Relaxed structures from a DFT study of Ga on Si's site at the C core of the basal 90° Shockley partial in SiC (P63mc)

They can include metastable forms and reference structures, such as a clean host or a free molecule. Learned potentials proposed many of the starting structures, and made any amorphous part.

The defect in the dipole's cell (C448GaSi447, charge +1), relaxed in r2SCAN:
896
Lattice="19.5527 -20.1928 -1.5565 17.7566 20.1928 1.5522 0 0 12.3107" pbc="T T T"
C 8.894 -5.506 -0.068
C 17.575 -17.965 -0.012
Si 19.368 -17.34 -0.006
C 19.452 -15.448 -0.008
Si 15.939 -14.793 -0.01
Si 21.241 -14.821 -0.008
C 15.969 -12.905 -0.011
C 21.282 -12.92 -0.011
Si 14.206 -12.274 -0.012
Si 19.511 -12.287 -0.01
Si 24.851 -12.306 -0.017
C 14.205 -10.403 -0.013
C 19.52 -10.396 -0.011
C 24.864 -10.395 -0.013
Si 12.43 -9.791 -0.015
Si 17.743 -9.766 -0.011
Si 23.083 -9.755 -0.011
Si 28.433 -9.761 -0.015
C 12.414 -7.92 -0.021
C 17.722 -7.874 -0.011
C 23.076 -7.843 -0.009
C 28.442 -7.831 -0.008
Si 8.885 -7.354 -0.037
Si 14.174 -7.288 -0.014
Si 19.49 -7.242 -0.01
Si 24.858 -7.2 -0.008
Si 30.235 -7.209 -0.016
C 14.136 -5.415 -0.012
C 19.439 -5.351 -0.008
C 24.831 -5.286 -0.003
C 30.261 -5.289 -0.02
Si 10.651 -4.892 -0.026
Si 5.412 -4.812 -0.024
Si 15.879 -4.752 -0.008
Si 21.202 -4.708 -0.009
Si 32.082 -4.693 -0.011
Si 26.619 -4.624 0.029
C 10.672 -3.065 -0.021
C 5.495 -2.923 -0.021
C 15.783 -2.861 -0.001
C 21.09 -2.811 -0.011
C 32.162 -2.785 -0.015
Si 13.996 -2.262 0
Si 3.793 -2.238 0.011
Si 19.268 -2.2 -0.006
Si 24.648 -2.124 0.012
Si 30.376 -2.115 -0.028
C 13.793 -0.375 0.024
C 19.061 -0.314 -0.003
C 36.004 -0.303 -0.003
C 26.567 -2.685 0.087
C 4.057 -0.344 0.075
Si 11.986 0.206 0.063
Si 5.923 0.252 0.113
Si 27.183 0.545 0.354
Ga 9.373 0.231 1.108
C 8.096 -3.014 1.347
Si 25.068 0.537 1.418
C 8.912 2.189 1.44
C 20.227 -17.979 1.536
Si 22.036 -17.359 1.54
C 22.116 -15.464 1.532
C 16.804 -15.432 1.528
Si 18.583 -14.807 1.529
Si 23.917 -14.846 1.526
C 13.325 -12.884 1.528
C 18.622 -12.912 1.528
C 23.951 -12.935 1.524
Si 16.856 -12.281 1.527
Si 22.177 -12.293 1.527
C 11.549 -10.412 1.525
C 16.86 -10.399 1.527
C 22.19 -10.393 1.528
C 27.539 -10.405 1.524
Si 9.773 -9.807 1.522
Si 15.085 -9.778 1.526
Si 20.408 -9.762 1.529
Si 25.759 -9.754 1.526
C 9.766 -7.944 1.509
C 15.065 -7.897 1.525
C 20.392 -7.862 1.529
C 25.762 -7.831 1.53
Si 11.532 -7.328 1.524
Si 16.826 -7.258 1.528
Si 22.167 -7.226 1.53
Si 27.549 -7.191 1.535
C 11.514 -5.469 1.526
C 6.264 -5.449 1.513
C 16.776 -5.374 1.531
C 22.121 -5.33 1.531
C 27.557 -5.268 1.546
Si 8.041 -4.87 1.45
Si 13.252 -4.799 1.527
Si 18.529 -4.728 1.531
Si 23.893 -4.679 1.533
Si 29.384 -4.661 1.533
C 2.891 -2.868 1.541
C 13.187 -2.918 1.54
C 18.418 -2.834 1.534
C 23.78 -2.782 1.535
C 29.453 -2.76 1.533
Si 6.393 -2.365 1.514
Si 11.419 -2.338 1.521
Si 16.614 -2.219 1.54
Si 21.94 -2.178 1.532
Si 33.116 -2.177 1.529
C 21.7 -0.293 1.529
C 33.351 -0.282 1.506
Si 19.894 0.329 1.539
Si 35.16 0.338 1.529
Si 29.929 0.401 1.519
C 14.378 2.172 1.55
C 19.726 2.22 1.541
Si 10.728 2.755 1.524
Si 16.149 2.819 1.545
Si 21.466 2.868 1.54
Si 31.859 2.898 1.544
C 5.244 4.703 1.539
C 10.682 4.664 1.534
C 16.065 4.71 1.543
C 21.396 4.75 1.544
C 31.919 4.78 1.543
Si 7.052 5.318 1.512
Si 12.464 5.314 1.54
Si 17.834 5.354 1.542
Si 23.144 5.407 1.55
Si 28.426 5.461 1.547
C 7.074 7.238 1.529
C 12.442 7.226 1.541
C 17.797 7.25 1.543
C 23.118 7.283 1.546
C 28.425 7.322 1.542
Si 10.653 7.854 1.539
Si 16.01 7.868 1.543
Si 21.34 7.889 1.544
Si 26.65 7.918 1.547
C 10.657 9.774 1.543
C 16.006 9.764 1.544
C 21.329 9.766 1.542
C 26.644 9.776 1.537
Si 14.229 10.4 1.544
Si 19.558 10.397 1.543
Si 24.867 10.384 1.539
C 14.252 12.309 1.547
C 19.573 12.288 1.544
C 24.867 12.251 1.533
Si 16.041 12.928 1.547
Si 21.349 12.9 1.541
C 16.096 14.824 1.55
C 21.392 14.783 1.543
Si 17.893 15.449 1.55
Si 27.658 -2.103 1.601
C 11.216 -0.489 1.591
C 1.343 -0.315 1.553
C 16.397 -0.334 1.558
Si 3.151 0.308 1.57
Si 14.57 0.279 1.581
C 3.347 2.197 1.555
C 30.082 2.289 1.557
C 24.915 2.383 1.551
Si 5.174 2.804 1.551
Si 26.663 2.997 1.598
C 26.665 4.847 1.571
C 18.004 17.347 1.557
Si 16.255 17.993 1.554
C 28.154 -0.242 1.718
C 6.779 -0.523 1.791
C 8.192 -0.546 2.572
Si 8.823 -2.361 2.904
Si 8.884 -7.339 3.043
C 8.88 -5.479 3.016
Si 10.623 -4.838 3.048
Si 24.684 -2.126 3.044
C 30.8 -0.251 3.018
C 24.412 -0.24 3.002
Si 22.55 0.363 3.05
Si 7.928 2.75 2.985
C 7.943 4.665 3.04
C 17.571 -17.964 3.067
Si 19.365 -17.339 3.072
C 19.449 -15.448 3.069
Si 15.949 -14.781 3.068
Si 21.239 -14.82 3.069
C 15.976 -12.898 3.068
C 21.28 -12.919 3.067
Si 14.208 -12.276 3.068
Si 19.51 -12.287 3.068
Si 24.852 -12.307 3.061
C 14.207 -10.406 3.066
C 19.52 -10.396 3.068
C 24.865 -10.396 3.065
Si 12.433 -9.796 3.063
Si 17.742 -9.767 3.067
Si 23.083 -9.755 3.067
Si 28.433 -9.76 3.066
C 12.42 -7.929 3.058
C 17.721 -7.875 3.067
C 23.076 -7.844 3.068
C 28.442 -7.83 3.074
Si 14.176 -7.288 3.063
Si 19.49 -7.242 3.068
Si 24.858 -7.201 3.069
Si 30.235 -7.209 3.076
C 14.139 -5.414 3.065
C 19.437 -5.353 3.07
C 24.833 -5.289 3.069
C 30.262 -5.289 3.084
Si 5.416 -4.813 3.062
Si 15.878 -4.749 3.07
Si 21.201 -4.709 3.07
Si 32.088 -4.7 3.075
Si 26.622 -4.626 3.074
C 5.506 -2.929 3.067
C 10.582 -2.947 3.055
C 15.777 -2.857 3.078
C 21.085 -2.815 3.071
C 32.179 -2.801 3.08
C 26.574 -2.689 3.075
Si 13.986 -2.253 3.083
Si 3.79 -2.244 3.078
Si 19.266 -2.201 3.074
Si 30.408 -2.121 3.071
C 13.707 -0.371 3.139
C 3.977 -0.345 3.109
C 19.054 -0.316 3.073
C 35.997 -0.302 3.077
Si 0.503 0.323 3.095
Si 17.249 0.31 3.085
Si 32.56 0.367 3.056
C 6.059 2.146 3.078
C 11.649 2.109 3.084
C 17.07 2.203 3.081
C 22.355 2.247 3.08
C 32.706 2.256 3.078
C 27.526 2.375 3.145
Si 13.444 2.775 3.088
Si 18.823 2.844 3.078
Si 24.068 2.934 3.101
Si 34.485 2.873 3.078
Si 29.278 3.002 3.09
C 13.372 4.677 3.081
C 18.74 4.73 3.08
C 24.03 4.801 3.099
C 29.298 4.849 3.082
Si 9.754 5.284 3.068
Si 15.152 5.332 3.082
Si 20.498 5.375 3.082
Si 25.781 5.448 3.105
Si 31.07 5.438 3.082
C 9.756 7.213 3.077
C 15.12 7.237 3.082
C 20.462 7.263 3.082
C 25.769 7.311 3.089
Si 7.976 7.867 3.072
Si 13.331 7.859 3.082
Si 18.681 7.878 3.081
Si 23.993 7.906 3.085
Si 29.31 7.92 3.081
C 13.331 9.767 3.084
C 18.672 9.766 3.082
C 23.983 9.771 3.079
Si 11.553 10.418 3.082
Si 16.898 10.398 3.083
Si 22.212 10.393 3.08
C 11.569 12.344 3.086
C 16.919 12.298 3.085
C 22.22 12.274 3.079
Si 13.367 12.949 3.085
Si 18.701 12.918 3.084
Si 23.994 12.872 3.072
C 18.755 14.809 3.087
C 13.412 14.852 3.086
Si 20.541 15.429 3.084
Si 15.223 15.466 3.088
C 15.326 17.366 3.09
Si 18.912 17.98 3.095
Si 11.813 0.204 3.177
Si 5.765 0.265 3.168
Si 27.864 0.569 3.429
Si 8.321 0.237 4.332
C 8.06 -3.006 4.495
Si 29.981 0.542 4.488
C 8.783 2.096 4.514
C 20.225 -17.978 4.61
Si 22.033 -17.357 4.615
C 22.115 -15.462 4.607
C 16.802 -15.435 4.607
Si 18.583 -14.808 4.609
Si 23.915 -14.845 4.602
C 13.322 -12.89 4.607
C 18.622 -12.913 4.607
C 23.95 -12.934 4.6
Si 16.856 -12.281 4.607
Si 22.176 -12.293 4.605
C 11.55 -10.411 4.602
C 16.86 -10.399 4.607
C 22.19 -10.393 4.606
C 27.538 -10.406 4.602
Si 9.773 -9.807 4.597
Si 15.085 -9.776 4.605
Si 20.409 -9.761 4.606
Si 25.76 -9.753 4.604
C 9.767 -7.945 4.582
C 15.065 -7.894 4.604
C 20.394 -7.86 4.607
C 25.761 -7.829 4.608
Si 11.531 -7.325 4.588
Si 16.825 -7.258 4.606
Si 22.17 -7.224 4.607
Si 27.544 -7.182 4.613
C 6.259 -5.46 4.595
C 11.511 -5.462 4.581
C 16.775 -5.373 4.608
C 22.128 -5.325 4.608
C 27.535 -5.245 4.625
Si 8.024 -4.867 4.554
Si 13.252 -4.801 4.601
Si 18.528 -4.728 4.609
Si 23.904 -4.672 4.607
Si 29.339 -4.612 4.61
C 2.894 -2.862 4.619
C 13.186 -2.922 4.611
C 18.416 -2.835 4.613
C 23.814 -2.766 4.6
C 29.336 -2.633 4.606
Si 11.419 -2.368 4.623
Si 6.379 -2.293 4.613
Si 16.615 -2.219 4.616
Si 21.953 -2.176 4.603
Si 33.127 -2.177 4.61
C 1.357 -0.316 4.641
C 16.411 -0.333 4.623
C 21.704 -0.293 4.583
C 33.354 -0.283 4.607
Si 14.598 0.284 4.638
Si 19.894 0.329 4.603
Si 35.159 0.339 4.618
Si 25.116 0.393 4.595
C 3.361 2.192 4.639
C 14.395 2.178 4.622
C 19.722 2.22 4.616
C 24.958 2.286 4.63
C 30.136 2.387 4.622
Si 10.678 2.683 4.6
Si 5.194 2.792 4.638
Si 16.158 2.823 4.62
Si 21.461 2.868 4.617
Si 31.892 2.939 4.619
C 10.651 4.62 4.612
C 5.25 4.695 4.622
C 16.07 4.713 4.62
C 21.393 4.751 4.621
C 26.662 4.834 4.647
C 31.938 4.807 4.62
Si 7.058 5.308 4.596
Si 12.449 5.294 4.617
Si 17.837 5.356 4.62
Si 23.138 5.419 4.626
Si 28.425 5.451 4.63
C 7.076 7.232 4.609
C 12.434 7.215 4.619
C 17.798 7.251 4.62
C 23.115 7.291 4.623
C 28.425 7.316 4.622
Si 10.651 7.855 4.616
Si 16.012 7.869 4.62
Si 21.338 7.892 4.621
Si 26.651 7.917 4.625
C 10.657 9.774 4.62
C 16.007 9.765 4.621
C 21.328 9.768 4.619
C 26.643 9.775 4.615
Si 14.229 10.403 4.621
Si 19.557 10.398 4.621
Si 24.868 10.387 4.616
C 14.251 12.312 4.623
C 19.573 12.288 4.622
C 24.868 12.256 4.61
Si 16.041 12.929 4.624
Si 21.349 12.9 4.619
C 16.096 14.826 4.626
C 21.393 14.783 4.62
Si 17.893 15.451 4.626
C 18.003 17.35 4.633
Si 16.253 17.994 4.631
Si 27.386 -2.075 4.668
C 6.576 -0.394 4.712
Si 3.178 0.302 4.671
Si 26.666 2.979 4.672
C 11.023 -0.538 4.831
C 26.895 -0.235 4.781
C 9.482 -0.552 5.515
Si 8.977 -2.384 5.97
C 17.574 -17.965 6.144
Si 19.368 -17.34 6.149
C 19.451 -15.449 6.147
Si 15.939 -14.793 6.145
Si 21.241 -14.822 6.147
C 15.969 -12.906 6.145
C 21.281 -12.92 6.145
Si 14.206 -12.274 6.144
Si 19.511 -12.287 6.145
Si 24.851 -12.307 6.138
C 14.205 -10.404 6.142
C 19.52 -10.396 6.145
C 24.864 -10.396 6.143
Si 12.43 -9.791 6.14
Si 17.743 -9.766 6.144
Si 23.083 -9.755 6.144
Si 28.433 -9.761 6.141
C 12.414 -7.919 6.135
C 17.723 -7.874 6.144
C 23.076 -7.844 6.146
C 28.443 -7.83 6.147
Si 8.884 -7.353 6.118
Si 14.173 -7.284 6.142
Si 19.491 -7.242 6.146
Si 24.858 -7.2 6.147
Si 30.235 -7.209 6.139
C 8.891 -5.504 6.09
C 14.134 -5.408 6.145
C 19.439 -5.351 6.147
C 30.261 -5.289 6.135
Si 10.647 -4.888 6.134
Si 5.409 -4.812 6.133
Si 15.877 -4.75 6.147
Si 21.203 -4.708 6.146
Si 32.082 -4.693 6.144
C 10.655 -3.057 6.143
C 5.488 -2.926 6.135
C 21.091 -2.811 6.144
C 32.162 -2.785 6.14
Si 19.269 -2.199 6.149
Si 30.376 -2.115 6.128
C 24.254 -0.26 6.106
C 30.641 -0.22 6.082
Si 22.494 0.356 6.133
Si 32.502 0.373 6.127
C 11.686 2.12 6.142
Si 7.947 2.733 6.101
C 7.952 4.653 6.132
Si 9.757 5.284 6.147
Si 7.976 7.867 6.15
C 24.831 -5.286 6.152
Si 26.619 -4.624 6.185
C 15.778 -2.859 6.154
C 26.567 -2.685 6.242
Si 13.992 -2.256 6.156
Si 3.789 -2.237 6.167
Si 24.649 -2.124 6.167
C 13.787 -0.369 6.18
C 4.043 -0.343 6.232
C 19.062 -0.313 6.152
C 36.005 -0.304 6.152
Si 11.99 0.226 6.22
Si 0.498 0.324 6.17
Si 17.244 0.311 6.164
C 6.091 2.147 6.192
C 17.068 2.203 6.161
C 22.348 2.247 6.153
C 32.696 2.256 6.156
C 27.514 2.355 6.222
Si 13.463 2.792 6.152
Si 18.823 2.842 6.158
Si 24.065 2.937 6.152
Si 34.481 2.87 6.16
Si 29.269 2.954 6.176
C 13.38 4.687 6.156
C 18.74 4.729 6.159
C 24.028 4.802 6.159
C 29.292 4.821 6.168
Si 15.157 5.337 6.157
Si 20.498 5.374 6.16
Si 25.781 5.446 6.179
Si 31.063 5.428 6.16
C 9.757 7.213 6.154
C 15.123 7.239 6.158
C 20.463 7.262 6.16
C 25.769 7.31 6.166
Si 13.333 7.858 6.156
Si 18.681 7.878 6.16
Si 23.993 7.906 6.162
Si 29.31 7.922 6.159
C 13.333 9.765 6.159
C 18.672 9.766 6.16
C 23.983 9.771 6.156
Si 11.555 10.413 6.16
Si 16.898 10.398 6.16
Si 22.211 10.392 6.158
C 11.575 12.332 6.164
C 16.919 12.298 6.162
C 22.218 12.271 6.157
Si 13.37 12.946 6.164
Si 18.701 12.919 6.161
Si 23.992 12.868 6.151
C 13.418 14.848 6.168
C 18.755 14.81 6.164
Si 20.542 15.432 6.162
Si 15.226 15.464 6.166
C 15.333 17.365 6.17
Si 18.914 17.98 6.174
Si 5.916 0.25 6.295
Si 27.183 0.545 6.509
Si 9.408 0.207 7.354
C 8.072 -3.025 7.515
Si 8.031 -4.875 7.61
Si 25.068 0.537 7.574
C 8.966 2.101 7.573
C 20.226 -17.979 7.691
Si 22.035 -17.359 7.695
C 22.115 -15.464 7.688
C 16.804 -15.433 7.684
Si 18.583 -14.807 7.684
Si 23.916 -14.848 7.681
C 13.325 -12.884 7.683
C 18.622 -12.912 7.684
C 23.951 -12.936 7.679
Si 16.856 -12.281 7.683
Si 22.177 -12.294 7.683
C 11.549 -10.412 7.68
C 16.86 -10.399 7.682
C 22.19 -10.393 7.683
C 27.539 -10.405 7.679
Si 9.773 -9.807 7.677
Si 15.085 -9.777 7.681
Si 20.408 -9.762 7.684
Si 25.76 -9.754 7.682
C 9.766 -7.944 7.664
C 15.066 -7.896 7.679
C 20.392 -7.862 7.685
C 25.762 -7.831 7.685
Si 11.531 -7.326 7.679
Si 16.826 -7.258 7.683
Si 22.167 -7.226 7.685
Si 27.549 -7.191 7.69
C 6.258 -5.455 7.669
C 11.512 -5.466 7.681
C 16.777 -5.373 7.685
C 22.121 -5.33 7.686
C 27.557 -5.268 7.701
Si 13.245 -4.79 7.682
Si 18.529 -4.727 7.686
Si 23.893 -4.679 7.689
Si 29.384 -4.661 7.688
C 2.887 -2.87 7.697
C 13.172 -2.899 7.694
C 18.419 -2.834 7.688
C 23.78 -2.782 7.69
C 29.453 -2.76 7.689
Si 6.371 -2.358 7.678
Si 11.399 -2.313 7.678
Si 16.615 -2.218 7.694
Si 21.941 -2.178 7.687
Si 33.116 -2.177 7.684
C 11.157 -0.423 7.742
C 1.339 -0.316 7.71
C 16.4 -0.332 7.71
C 21.7 -0.293 7.685
C 33.351 -0.282 7.661
Si 3.147 0.305 7.729
Si 14.576 0.283 7.734
Si 19.895 0.329 7.694
Si 35.16 0.338 7.684
Si 29.929 0.402 7.674
C 3.347 2.196 7.711
C 14.382 2.176 7.704
C 19.726 2.22 7.697
C 30.082 2.289 7.712
C 24.915 2.383 7.707
Si 5.177 2.801 7.707
Si 10.752 2.757 7.673
Si 16.152 2.821 7.7
Si 21.466 2.868 7.695
Si 31.859 2.898 7.699
C 5.244 4.702 7.696
C 10.686 4.661 7.688
C 16.067 4.712 7.698
C 21.396 4.75 7.7
C 26.665 4.847 7.727
C 31.919 4.78 7.699
Si 7.053 5.314 7.668
Si 12.467 5.315 7.696
Si 17.835 5.355 7.698
Si 23.144 5.407 7.705
Si 28.425 5.461 7.703
C 7.075 7.235 7.685
C 12.442 7.226 7.697
C 17.797 7.25 7.698
C 23.118 7.283 7.701
C 28.425 7.322 7.697
Si 10.653 7.854 7.694
Si 16.011 7.869 7.698
Si 21.34 7.889 7.699
Si 26.65 7.918 7.702
C 10.658 9.773 7.698
C 16.007 9.764 7.699
C 21.329 9.766 7.697
C 26.644 9.776 7.692
Si 14.229 10.401 7.7
Si 19.557 10.396 7.698
Si 24.867 10.385 7.694
C 14.252 12.309 7.702
C 19.572 12.287 7.7
C 24.867 12.252 7.689
Si 16.041 12.928 7.702
Si 21.348 12.9 7.697
C 16.096 14.824 7.705
C 21.39 14.782 7.698
Si 17.893 15.449 7.705
C 18.005 17.347 7.711
Si 16.256 17.993 7.708
Si 27.659 -2.103 7.756
Si 26.663 2.997 7.753
C 6.732 -0.52 7.91
C 28.154 -0.242 7.873
C 8.256 -0.52 8.603
Si 8.808 -2.351 9.06
Si 7.939 2.725 9.133
C 17.57 -17.964 9.223
Si 19.364 -17.339 9.227
C 19.449 -15.447 9.224
Si 15.949 -14.781 9.223
Si 21.239 -14.82 9.224
C 15.976 -12.898 9.223
C 21.28 -12.919 9.222
Si 14.208 -12.276 9.223
Si 19.51 -12.287 9.223
Si 24.852 -12.308 9.215
C 14.207 -10.406 9.221
C 19.52 -10.396 9.223
C 24.865 -10.396 9.22
Si 12.433 -9.796 9.218
Si 17.742 -9.767 9.222
Si 23.083 -9.756 9.222
Si 28.433 -9.761 9.221
C 12.42 -7.929 9.212
C 17.721 -7.875 9.222
C 23.077 -7.844 9.224
C 28.442 -7.83 9.23
Si 8.884 -7.342 9.198
Si 14.176 -7.287 9.216
Si 19.49 -7.242 9.223
Si 24.858 -7.201 9.224
Si 30.235 -7.209 9.231
C 8.88 -5.484 9.171
C 14.139 -5.412 9.215
C 19.438 -5.353 9.225
C 24.833 -5.289 9.225
C 30.262 -5.289 9.24
Si 5.41 -4.818 9.218
Si 10.62 -4.833 9.2
Si 15.878 -4.749 9.223
Si 21.201 -4.709 9.225
Si 32.088 -4.7 9.23
Si 26.622 -4.626 9.23
C 5.495 -2.94 9.227
C 10.576 -2.94 9.206
C 15.779 -2.856 9.229
C 21.085 -2.815 9.226
C 32.179 -2.801 9.235
C 26.574 -2.689 9.231
Si 13.989 -2.252 9.235
Si 3.785 -2.248 9.237
Si 19.267 -2.201 9.229
Si 24.684 -2.126 9.2
Si 30.408 -2.121 9.226
C 19.054 -0.316 9.228
C 30.8 -0.251 9.173
C 35.997 -0.302 9.233
C 24.412 -0.24 9.158
Si 17.25 0.311 9.24
Si 22.55 0.363 9.205
Si 32.56 0.367 9.212
C 6.064 2.132 9.229
C 11.662 2.115 9.242
C 17.07 2.203 9.238
C 22.355 2.247 9.236
C 32.706 2.256 9.233
Si 13.45 2.78 9.245
Si 18.823 2.844 9.234
Si 34.485 2.873 9.234
Si 29.278 3.002 9.246
C 7.949 4.648 9.184
C 13.375 4.68 9.237
C 18.74 4.73 9.236
C 29.298 4.849 9.237
Si 9.757 5.279 9.223
Si 15.154 5.334 9.238
Si 20.498 5.375 9.237
Si 31.07 5.438 9.237
C 9.756 7.21 9.232
C 15.121 7.238 9.237
C 20.462 7.263 9.237
C 25.769 7.311 9.244
Si 7.977 7.866 9.226
Si 13.332 7.859 9.238
Si 18.681 7.878 9.237
Si 23.993 7.906 9.24
Si 29.31 7.92 9.237
C 13.332 9.767 9.239
C 18.672 9.765 9.237
C 23.983 9.77 9.234
Si 11.553 10.418 9.237
Si 16.898 10.398 9.238
Si 22.211 10.392 9.235
C 11.569 12.343 9.241
C 16.919 12.297 9.24
C 22.217 12.271 9.235
Si 13.367 12.949 9.24
Si 18.7 12.918 9.239
Si 23.991 12.869 9.228
C 18.754 14.808 9.242
C 13.412 14.852 9.241
Si 20.54 15.428 9.24
Si 15.223 15.465 9.243
C 15.327 17.366 9.245
C 13.714 -0.37 9.287
C 3.971 -0.349 9.271
Si 5.766 0.24 9.307
Si 11.84 0.211 9.332
Si 0.501 0.322 9.252
C 27.526 2.375 9.3
Si 24.068 2.934 9.257
C 24.03 4.801 9.254
Si 25.781 5.448 9.26
Si 18.911 17.979 9.252
Si 27.864 0.569 9.585
Si 8.349 0.215 10.414
C 8.054 -3.022 10.64
Si 29.981 0.542 10.643
C 9.767 -7.947 10.737
Si 11.531 -7.325 10.741
C 11.513 -5.463 10.731
Si 8.021 -4.875 10.705
C 21.703 -0.294 10.739
C 8.787 2.089 10.665
Si 7.058 5.305 10.743
C 20.225 -17.977 10.765
Si 22.033 -17.356 10.769
C 22.115 -15.462 10.762
C 16.802 -15.435 10.763
Si 18.583 -14.808 10.764
Si 23.916 -14.846 10.755
C 13.322 -12.89 10.762
C 18.622 -12.913 10.763
C 23.951 -12.935 10.754
Si 16.857 -12.281 10.763
Si 22.177 -12.293 10.759
C 11.55 -10.412 10.757
C 16.86 -10.399 10.762
C 22.19 -10.393 10.761
C 27.538 -10.407 10.756
Si 9.774 -9.808 10.752
Si 15.085 -9.776 10.759
Si 20.409 -9.761 10.761
Si 25.76 -9.753 10.76
C 15.065 -7.895 10.757
C 20.394 -7.86 10.762
C 25.761 -7.829 10.764
Si 16.825 -7.258 10.76
Si 22.17 -7.224 10.763
Si 27.544 -7.182 10.768
C 6.257 -5.466 10.75
C 16.776 -5.373 10.762
C 22.127 -5.325 10.764
C 27.535 -5.245 10.78
Si 13.256 -4.806 10.755
Si 18.528 -4.728 10.764
Si 23.904 -4.672 10.762
Si 29.339 -4.612 10.765
C 2.892 -2.864 10.778
C 13.2 -2.931 10.761
C 18.417 -2.835 10.767
C 23.814 -2.766 10.755
C 29.336 -2.633 10.761
Si 11.439 -2.376 10.767
Si 6.383 -2.303 10.76
Si 16.616 -2.22 10.77
Si 21.952 -2.176 10.759
Si 33.127 -2.178 10.766
Si 27.386 -2.074 10.823
C 1.356 -0.317 10.8
C 16.412 -0.334 10.777
C 33.354 -0.283 10.763
Si 3.177 0.301 10.824
Si 14.598 0.283 10.793
Si 19.893 0.329 10.759
Si 35.158 0.339 10.774
Si 25.116 0.393 10.75
C 3.361 2.19 10.793
C 14.394 2.176 10.78
C 19.721 2.22 10.772
C 24.958 2.286 10.786
C 30.136 2.387 10.777
Si 10.678 2.679 10.757
Si 5.195 2.785 10.785
Si 16.157 2.822 10.777
Si 21.46 2.868 10.772
Si 31.892 2.939 10.775
Si 26.666 2.979 10.827
C 10.651 4.618 10.768
C 5.251 4.69 10.774
C 16.07 4.712 10.775
C 21.393 4.751 10.776
C 26.662 4.834 10.802
C 31.938 4.807 10.775
Si 12.448 5.293 10.773
Si 17.837 5.356 10.775
Si 23.138 5.418 10.782
Si 28.425 5.451 10.786
C 7.076 7.23 10.759
C 12.434 7.214 10.774
C 17.798 7.251 10.776
C 23.115 7.29 10.779
C 28.425 7.315 10.778
Si 10.651 7.854 10.771
Si 16.012 7.869 10.776
Si 21.338 7.891 10.776
Si 26.651 7.916 10.78
C 10.657 9.774 10.775
C 16.007 9.765 10.777
C 21.327 9.767 10.775
C 26.644 9.774 10.77
Si 14.229 10.403 10.777
Si 19.556 10.397 10.776
Si 24.868 10.385 10.771
C 14.251 12.311 10.779
C 19.571 12.287 10.777
C 24.868 12.254 10.765
Si 16.041 12.929 10.779
Si 21.347 12.898 10.775
C 16.096 14.825 10.781
C 21.389 14.779 10.776
Si 17.893 15.45 10.782
C 18.003 17.35 10.789
Si 16.253 17.993 10.787
C 11.064 -0.55 10.95
C 6.608 -0.407 10.851
C 26.895 -0.235 10.936
C 9.537 -0.607 11.509
Si 9.003 -2.382 12.086
C 30.641 -0.22 12.237
C 24.253 -0.261 12.261
Si 0.497 0.324 12.326
Si 17.242 0.309 12.321
Si 22.494 0.356 12.288
Si 32.501 0.374 12.283
C 6.088 2.143 12.346
C 11.671 2.107 12.305
C 17.067 2.202 12.318
C 22.348 2.247 12.308
C 32.695 2.256 12.312
Si 7.938 2.745 12.252
Si 13.453 2.785 12.311
Si 18.822 2.841 12.314
Si 24.065 2.937 12.308
Si 34.481 2.87 12.315
Si 29.269 2.954 12.331
C 7.946 4.665 12.277
C 13.376 4.682 12.312
C 18.74 4.728 12.315
C 24.028 4.802 12.314
C 29.292 4.821 12.323
Si 9.754 5.285 12.301
Si 15.155 5.334 12.312
Si 20.498 5.374 12.316
Si 25.781 5.446 12.334
Si 31.063 5.428 12.316
C 9.757 7.214 12.308
C 15.121 7.237 12.314
C 20.462 7.262 12.316
C 25.769 7.31 12.321
Si 7.976 7.866 12.303
Si 13.332 7.857 12.312
Si 18.681 7.878 12.315
Si 23.993 7.905 12.317
Si 29.31 7.921 12.314
C 13.333 9.765 12.314
C 18.672 9.765 12.315
C 23.983 9.77 12.311
Si 11.555 10.413 12.315
Si 16.898 10.398 12.316
Si 22.21 10.391 12.313
C 11.575 12.332 12.319
C 16.919 12.298 12.318
C 22.217 12.269 12.312
Si 13.37 12.946 12.32
Si 18.7 12.918 12.317
Si 23.991 12.864 12.306
C 13.417 14.848 12.323
C 18.754 14.81 12.32
Si 20.541 15.43 12.318
Si 15.226 15.464 12.322
C 15.333 17.364 12.326
Si 18.913 17.98 12.332
C 27.514 2.355 12.378
